Relaxed surfaces of BeSb2Sr4Te2 (P42/mmc)

Miller indices refer to the conventional cell with roughly a = 9.5 Å, c = 6.6 Å. A slab's termination, or an adsorbate's site, needn't be the most stable one. Unless it was free, the lattice is the bulk crystal's, which may come from another functional.

A (110) slab (4 Be, 8 Sb, 16 Sr and 8 Te atoms), relaxed in r2SCAN+rVV10:
36
Lattice="6.623 0 0 0 13.4158 0 0 0 25.8075" pbc="T T F"
Sr 3.311 4.822 7.702
Sr 0 8.594 7.702
Te 3.311 1.574 7.769
Te 0 11.842 7.769
Sr 0 1.763 7.979
Sr 3.311 11.653 7.979
Sb 0 5.291 8.089
Sb 3.311 8.125 8.089
Be 1.656 6.708 9.538
Be 4.967 6.708 9.538
Sb 3.311 5.231 10.999
Sb 0 8.185 10.999
Te 0 1.6 11.193
Sr 3.311 1.746 11.206
Sr 0 11.67 11.206
Te 3.311 11.816 11.193
Sr 0 4.875 11.386
Sr 3.311 8.54 11.386
Sr 0 1.833 14.421
Sr 3.311 11.583 14.421
Sr 3.311 4.962 14.602
Te 0 5.108 14.614
Te 3.311 8.308 14.614
Sr 0 8.454 14.602
Sb 3.311 1.477 14.808
Sb 0 11.939 14.808
Be 1.656 0 16.27
Be 4.967 0 16.27
Sb 0 1.417 17.718
Sb 3.311 11.999 17.718
Sr 0 4.945 17.828
Sr 3.311 8.471 17.828
Te 3.311 5.134 18.038
Te 0 8.281 18.038
Sr 3.311 1.886 18.106
Sr 0 11.53 18.106

A (001) slab (8 Be, 16 Sb, 32 Sr and 16 Te atoms), relaxed in r2SCAN+rVV10 with the first 34 atoms held:
72
Lattice="9.4864 0 0 0 18.9728 0 0 0 28.6459" pbc="T T F"
Sr 2.616 0 12.667
Sr 6.87 0 12.667
Sb 0 2.055 12.667
Te 4.743 2.469 12.667
Sr 2.304 4.743 12.667
Sr 7.182 4.743 12.667
Te 4.743 7.017 12.667
Sb 0 7.431 12.667
Sr 2.616 9.486 12.667
Sr 6.87 9.486 12.667
Sb 0 11.542 12.667
Te 4.743 11.956 12.667
Sr 2.304 14.23 12.667
Sr 7.182 14.23 12.667
Te 4.743 16.504 12.667
Sb 0 16.918 12.667
Be 0 0 14.323
Be 0 9.486 14.323
Sb 2.055 0 15.979
Sb 7.431 0 15.979
Sr 4.743 2.304 15.979
Sr 0 2.616 15.979
Te 2.469 4.743 15.979
Te 7.017 4.743 15.979
Sr 0 6.87 15.979
Sr 4.743 7.182 15.979
Sb 2.055 9.486 15.979
Sb 7.431 9.486 15.979
Sr 4.743 11.79 15.979
Sr 0 12.102 15.979
Te 2.469 14.23 15.979
Te 7.017 14.23 15.979
Sr 0 16.357 15.979
Sr 4.743 16.669 15.979
Be 0 0 8.499
Sr 0 7.076 9.234
Sr 0 11.897 9.234
Sb 2.11 0 9.261
Sb 7.376 0 9.261
Te 2.469 4.811 9.291
Te 7.018 4.811 9.291
Te 2.469 14.162 9.291
Te 7.018 14.162 9.291
Sr 4.743 2.515 9.418
Sr 4.743 7.304 9.441
Sb 2.171 9.486 9.426
Sb 7.315 9.486 9.426
Sr 4.743 11.669 9.441
Sr 4.743 16.458 9.418
Sr 0 2.83 9.51
Sr 0 16.143 9.51
Be 0 0 10.976
Be 0 9.486 10.979
Be 0 0 17.67
Be 0 9.486 17.684
Sr 2.775 9.486 19.141
Sr 6.711 9.486 19.141
Sb 0 2.175 19.232
Sr 2.34 4.57 19.217
Sr 7.147 4.57 19.217
Sr 2.34 14.402 19.217
Sr 7.147 14.402 19.217
Sb 0 16.798 19.232
Te 4.743 2.376 19.349
Te 4.743 6.941 19.345
Te 4.743 12.032 19.345
Te 4.743 16.596 19.349
Sr 2.471 0 19.385
Sr 7.016 0 19.385
Sb 0 7.386 19.386
Sb 0 11.587 19.386
Be 0 9.486 20.171

A (112) slab (8 Be, 16 Sb, 32 Sr and 16 Te atoms), relaxed in r2SCAN+rVV10:
72
Lattice="13.4158 0 0 0 14.9615 0 0 0 25.9908" pbc="T T F"
Te 1.765 5.99 7.632
Te 4.943 13.471 7.632
Sr 5.134 5.807 7.846
Sb 8.449 6.181 7.834
Sr 1.574 13.288 7.846
Sb 11.674 13.662 7.834
Sr 11.846 5.778 8.007
Sr 8.278 13.258 8.007
Be 12.819 0.607 8.705
Be 7.305 8.088 8.705
Te 5.137 2.953 9.227
Sr 1.872 3.183 9.185
Te 1.571 10.434 9.227
Sr 4.836 10.664 9.185
Sb 11.931 2.758 9.401
Sr 8.437 3.172 9.386
Sb 8.193 10.239 9.401
Sr 11.687 10.652 9.386
Sb 1.337 0.199 10.531
Sb 5.371 7.68 10.531
Sr 1.816 7.436 10.566
Sr 4.892 14.917 10.566
Te 8.211 0.071 10.745
Te 11.913 7.552 10.745
Sr 8.711 7.253 11.079
Sr 11.412 14.734 11.079
Be 13.376 2.214 11.457
Be 6.748 9.694 11.457
Sr 5.033 4.474 12.152
Sr 11.609 4.613 12.246
Sr 1.674 11.954 12.152
Sr 8.514 12.094 12.246
Sb 1.461 4.213 12.324
Sb 5.247 11.693 12.324
Te 8.36 4.367 12.437
Te 11.764 11.848 12.437
Te 5.056 1.496 13.554
Te 1.652 8.977 13.554
Sr 1.807 1.25 13.744
Sb 11.955 1.651 13.667
Sr 4.901 8.731 13.744
Sb 8.169 9.132 13.667
Sr 8.382 1.39 13.839
Sr 11.741 8.871 13.839
Be 0.04 3.65 14.534
Be 6.668 11.131 14.534
Sr 2.004 6.091 14.912
Sr 4.704 13.572 14.912
Te 5.205 5.793 15.246
Te 1.503 13.273 15.246
Sr 8.524 5.908 15.425
Sr 11.6 13.389 15.425
Sb 12.079 5.664 15.46
Sb 8.045 13.145 15.46
Sr 4.979 2.692 16.604
Sb 1.485 3.105 16.59
Sr 1.729 10.173 16.604
Sb 5.223 10.586 16.59
Sr 11.544 2.68 16.806
Te 8.279 2.911 16.764
Sr 8.58 10.161 16.806
Te 11.845 10.391 16.764
Be 0.597 5.256 17.286
Be 6.111 12.737 17.286
Sr 1.57 0.086 17.984
Sr 5.138 7.567 17.984
Sr 8.282 0.057 18.145
Sr 11.842 7.537 18.145
Sb 1.741 7.163 18.157
Sb 4.966 14.644 18.157
Te 8.473 7.354 18.359
Te 11.651 14.835 18.359

A (100) slab (4 Be, 8 Sb, 16 Sr and 8 Te atoms), relaxed in r2SCAN+rVV10:
36
Lattice="6.623 0 0 0 9.4864 0 0 0 34.3728" pbc="T T F"
Te 3.311 2.412 7.605
Sr 0 2.298 8.047
Sr 3.311 0.049 9.799
Te 0 4.808 9.97
Sr 3.311 4.536 10.162
Sb 0 0.041 10.457
Be 1.635 0.02 12.44
Be 4.987 0.02 12.44
Sr 0 6.881 12.421
Sb 3.311 7.421 12.351
Sb 3.311 2.046 12.463
Sr 0 2.658 12.492
Sb 0 9.482 14.513
Sr 3.311 4.763 14.753
Te 0 4.777 14.934
Sr 3.311 9.454 15.042
Sr 0 2.292 17.169
Te 3.311 2.46 17.167
Te 3.311 7.027 17.205
Sr 0 7.194 17.204
Sr 3.311 0.032 19.331
Te 0 4.71 19.439
Sr 3.311 4.723 19.62
Sb 0 0.004 19.86
Sr 0 6.829 21.881
Sb 3.311 7.44 21.91
Be 1.635 9.467 21.933
Be 4.987 9.467 21.933
Sb 3.311 2.066 22.022
Sr 0 2.606 21.952
Sb 0 9.445 23.916
Sr 3.311 4.951 24.21
Te 0 4.678 24.403
Sr 3.311 9.437 24.574
Sr 0 7.189 26.326
Te 3.311 7.074 26.768

A (210) slab (6 Be, 12 Sb, 24 Sr and 12 Te atoms), relaxed in r2SCAN+rVV10:
54
Lattice="6.623 0 0 0 21.2123 0 0 0 28.5645" pbc="T T F"
Sr 3.311 3.317 7.697
Sb 0 3.589 8.142
Te 3.311 17.09 8.822
Sr 0 6.777 8.854
Sb 3.311 6.187 9.128
Sr 0 17.124 9.258
Te 0 20.19 9.919
Be 1.585 4.387 9.989
Be 5.038 4.387 9.989
Te 0 9.743 10.039
Sr 3.311 9.481 10.17
Sr 3.311 20.072 10.206
Sb 3.311 2.41 10.813
Sr 0 1.975 11.04
Te 3.311 12.608 11.133
Sr 0 12.714 11.367
Sr 3.311 15.765 11.8
Sb 0 5.245 11.875
Sr 3.311 5.402 12.336
Sb 0 16.038 12.464
Sr 0 19.312 13.089
Sr 0 8.422 13.225
Te 3.311 8.555 13.254
Sb 3.311 18.793 13.395
Sr 3.311 1.039 14.186
Te 0 1.163 14.2
Be 1.72 16.97 14.282
Be 4.903 16.97 14.282
Te 0 11.564 14.364
Sr 3.311 11.688 14.379
Sb 3.311 15.146 15.17
Te 3.311 4.172 15.31
Sr 0 4.305 15.34
Sr 0 14.627 15.476
Sb 0 17.901 16.101
Sr 3.311 7.326 16.229
Sb 0 7.482 16.689
Sr 3.311 18.175 16.765
Sr 0 0.013 17.197
Te 3.311 0.12 17.431
Sr 0 10.753 17.525
Sb 3.311 10.317 17.751
Sr 3.311 3.247 18.394
Sr 3.311 13.867 18.359
Te 0 2.984 18.525
Be 1.585 8.34 18.576
Be 5.038 8.34 18.576
Te 0 13.75 18.646
Sr 0 16.815 19.307
Sb 3.311 6.54 19.437
Sr 0 5.95 19.711
Te 3.311 16.849 19.742
Sb 0 9.138 20.423
Sr 3.311 9.411 20.867

A (221) slab (8 Be, 16 Sb, 32 Sr and 16 Te atoms), relaxed in r2SCAN+rVV10:
72
Lattice="13.4158 0 0 6.7079 14.8476 0 0 0 27.6769" pbc="T T F"
Te 11.907 0.83 7.733
Sr 8.673 0.79 7.912
Sb 5.274 0.652 7.958
Sr 1.742 0.867 8.034
Be 11.736 13.183 8.125
Sb 11.508 11.116 9.072
Sr 4.849 3.751 9.218
Te 18.243 11.114 9.181
Te 15.031 3.769 9.295
Sr 11.684 3.595 9.429
Sr 14.901 11.268 9.513
Sb 8.108 3.514 9.582
Sr 8.112 11.092 9.617
Be 6.727 1.386 10.179
Sr 8.642 6.576 10.73
Sr 18.349 14.034 10.698
Te 11.877 6.572 10.792
Te 8.306 14.094 10.796
Sb 14.969 14.209 10.798
Sr 15.206 6.538 10.965
Sr 11.642 13.942 11.047
Sb 5.331 6.464 11.079
Be 6.701 4.345 11.638
Sr 4.836 9.619 12.051
Sb 5.231 2.215 12.155
Sr 11.63 9.518 12.209
Te 11.85 2.15 12.287
Te 14.973 9.535 12.297
Sr 1.736 2.168 12.353
Sb 8.174 9.412 12.527
Sr 8.59 2.096 12.572
Be 6.74 7.304 13.101
Sb 8.171 5.201 13.682
Sr 8.544 12.58 13.677
Sr 11.67 5.068 13.839
Te 15.03 5.137 13.817
Sr 15.161 12.505 13.838
Te 11.802 12.436 13.86
Sr 4.872 4.993 14
Sb 18.661 12.372 13.995
Be 6.676 10.269 14.576
Sr 11.533 0.63 15.105
Sb 5.242 8.161 15.15
Sr 4.972 0.558 15.324
Te 8.274 0.575 15.39
Te 11.859 8.038 15.38
Sb 1.477 0.51 15.521
Sr 15.202 8.055 15.468
Sr 8.58 7.954 15.626
Be 6.715 13.228 16.039
Sr 1.773 3.631 16.63
Sb 8.085 11.109 16.598
Sr 11.626 11.035 16.712
Sb 11.863 3.364 16.879
Te 5.11 3.479 16.881
Te 14.955 11.001 16.885
Sr 18.189 10.997 16.947
Sr 8.483 3.539 16.979
Be 13.397 1.34 17.498
Sr 5.303 6.481 18.06
Sb 18.724 14.059 18.094
Sr 11.93 6.305 18.164
Sr 15.148 13.978 18.248
Te 11.8 13.804 18.381
Te 8.588 6.459 18.496
Sr 8.566 13.822 18.459
Sb 15.324 6.457 18.605
Sr 4.966 1.859 19.643
Be 15.095 4.39 19.552
Sb 1.434 2.073 19.719
Sr 11.451 1.935 19.765
Te 8.217 1.896 19.944

A (111) slab (6 Be, 12 Sb, 24 Sr and 12 Te atoms), relaxed in r2SCAN+rVV10 with the first 27 atoms held:
54
Lattice="11.5696 0 0 3.7913 10.9308 0 0 0 29.7815" pbc="T T F"
Sr 7.778 3.265 12.413
Sb 9.674 8.668 12.377
Te 1.994 3.392 12.486
Be 8.726 6.21 12.534
Sr 3.889 8.884 12.501
Sr 3.994 0.725 12.568
Te 9.803 0.716 12.583
Sb 6.093 6.12 12.691
Sr 11.819 6.14 12.656
Sb 9.463 4.951 14.734
Sr 3.738 4.93 14.769
Te 5.754 10.354 14.842
Sr 11.667 2.187 14.924
Be 6.831 4.861 14.891
Te 13.563 7.678 14.939
Sr 11.563 10.345 14.857
Sb 5.883 2.402 15.048
Sr 7.778 7.805 15.012
Sr 3.987 0.567 17.126
Sb 5.883 5.97 17.09
Te 9.772 0.694 17.199
Be 4.935 3.512 17.247
Sr 11.667 6.186 17.214
Te 9.803 8.949 17.296
Sr 3.994 8.958 17.281
Sb 2.302 3.422 17.404
Sr 8.028 3.442 17.369
Te 2.036 3.299 7.791
Sr 11.449 5.616 7.806
Sb 9.871 8.773 7.898
Sr 3.908 0.674 8.062
Be 12.052 8.513 8.337
Sb 13.335 7.591 9.93
Te 5.834 2.151 10.046
Be 10.625 7.535 10.142
Sr 7.482 7.67 10.144
Te 5.666 10.323 10.094
Sr 3.852 4.731 10.246
Sr 11.672 2.182 10.261
Sb 9.633 5.153 10.325
Sr 11.46 10.504 10.488
Sb 5.658 2.295 19.392
Te 13.548 7.751 19.52
Sr 11.661 2.148 19.6
Be 3.062 2.152 19.605
Te 9.761 4.904 19.595
Sr 7.905 7.739 19.621
Sr 11.509 10.373 19.599
Sb 5.923 10.488 19.584
Sr 3.93 5.147 19.763
Sr 11.828 6.124 21.675
Sb 2.211 3.31 21.753
Sr 4.104 0.613 21.897
Te 9.879 8.886 21.98

A (310) slab (8 Be, 16 Sb, 32 Sr and 16 Te atoms), relaxed in r2SCAN+rVV10 with the first 50 atoms held:
72
Lattice="6.623 0 0 0 29.9987 0 0 0 32.1953" pbc="T T F"
Sr 0 5.482 12.187
Sr 0 20.313 12.243
Te 0 27.718 12.171
Te 3.311 20.157 12.295
Sr 3.311 27.77 12.328
Sb 3.311 4.95 12.364
Be 1.656 3 13.014
Be 4.967 3 13.014
Sr 3.311 23.172 13.532
Sb 3.311 1.05 13.664
Sr 3.311 8.228 13.7
Te 3.311 15.842 13.733
Sr 0 0.518 13.841
Sr 0 15.685 13.785
Te 0 8.28 13.856
Sb 0 23.349 14.064
Sb 0 3.65 14.964
Sr 0 11.314 15.242
Te 0 18.718 15.171
Sr 0 26.481 15.187
Te 3.311 11.157 15.295
Sr 3.311 18.771 15.328
Sb 3.311 25.949 15.364
Sr 3.311 3.827 15.496
Be 1.656 23.999 16.014
Be 4.967 23.999 16.014
Sr 3.311 14.172 16.532
Te 3.311 6.842 16.733
Sb 3.311 22.049 16.664
Sr 3.311 29.227 16.7
Sr 0 6.686 16.785
Sr 0 21.517 16.841
Te 0 29.28 16.856
Sb 0 14.349 17.064
Sb 0 24.649 17.964
Sr 0 2.314 18.242
Te 0 9.719 18.171
Sr 0 17.481 18.186
Te 3.311 2.157 18.295
Sr 3.311 9.771 18.328
Sb 3.311 16.949 18.364
Sr 3.311 24.826 18.496
Be 1.656 14.999 19.014
Be 4.967 14.999 19.014
Sr 3.311 5.172 19.532
Sb 3.311 13.05 19.664
Te 3.311 27.841 19.733
Sr 0 12.518 19.841
Sr 0 27.685 19.785
Sb 0 5.35 20.064
Te 0 26.346 7.822
Sr 3.311 26.385 7.977
Te 3.311 29.323 9.184
Sr 0 29.296 9.365
Sr 3.311 2.222 10.531
Te 3.311 24.76 10.703
Te 0 17.265 10.833
Sr 0 24.874 10.782
Sr 3.311 17.315 10.954
Sb 0 2.376 11.087
Sb 0 15.63 20.903
Sr 3.311 0.842 21.207
Sr 0 8.385 21.19
Te 0 0.59 21.316
Sb 3.311 7.916 21.402
Sr 3.311 15.794 21.399
Be 1.649 5.935 21.997
Be 4.974 5.935 21.997
Sb 3.311 4.001 22.662
Sr 0 3.446 22.82
Sb 0 6.553 23.915
Sr 3.311 6.735 24.402

A (100) slab (4 Be, 8 Sb, 16 Sr and 8 Te atoms), relaxed in r2SCAN+rVV10 with the first 22 atoms held:
36
Lattice="6.623 0 0 0 9.4864 0 0 0 34.6848" pbc="T T F"
Sr 3.311 0 12.266
Te 0 4.743 12.413
Sr 3.311 4.743 12.578
Sb 0 0 12.827
Be 1.656 0 14.882
Be 4.967 0 14.882
Sb 3.311 2.055 14.882
Sr 0 2.616 14.882
Sr 0 6.87 14.882
Sb 3.311 7.431 14.882
Sb 0 0 16.938
Sr 3.311 4.743 17.186
Te 0 4.743 17.352
Sr 3.311 0 17.498
Sr 0 2.304 19.626
Te 3.311 2.469 19.626
Te 3.311 7.017 19.626
Sr 0 7.182 19.626
Sr 3.311 0 21.753
Te 0 4.743 21.9
Sr 3.311 4.743 22.065
Sb 0 0 22.314
Te 0 4.743 7.819
Sr 3.311 4.743 7.99
Te 3.311 2.385 10.102
Te 3.311 7.102 10.102
Sr 0 2.45 10.199
Sr 0 7.036 10.199
Be 1.673 0 24.343
Be 4.95 0 24.343
Sr 0 2.557 24.334
Sr 0 6.929 24.334
Sb 3.311 2.055 24.384
Sb 3.311 7.431 24.384
Sb 0 0 26.358
Sr 3.311 0 26.886
